Relaxed crystal structures

FeSc2O4 (I41/amd), relaxed in r2SCAN+U:
{"group": "I4_1/amd", "origin": 2, "cell": {"a": 6.166, "c": 8.929}, "sites": [["Fe", "4a", 0, 0.75, 0.125], ["Sc", "8d", 0, 0, 0.5], ["O", "16h", 0, 0.017, 0.2637]]}

FeCrO4 (I-4m2), relaxed in r2SCAN+U:
{"group": "I-4m2", "cell": {"a": 5.725, "c": 8.515}, "sites": [["Fe", "2a", 0, 0, 0], ["Cr", "2c", 0, 0.5, 0.25], ["O", "8i", 0.2662, 0, 0.8622]]}

Mn2SnO4 (Fd-3m), relaxed in r2SCAN+U:
{"group": "Fd-3m", "origin": 2, "cell": {"a": 8.867}, "sites": [["Mn", "16c", 0, 0, 0], ["Sn", "8b", 0.375, 0.375, 0.375], ["O", "32e", 0.246, 0.246, 0.246]]}
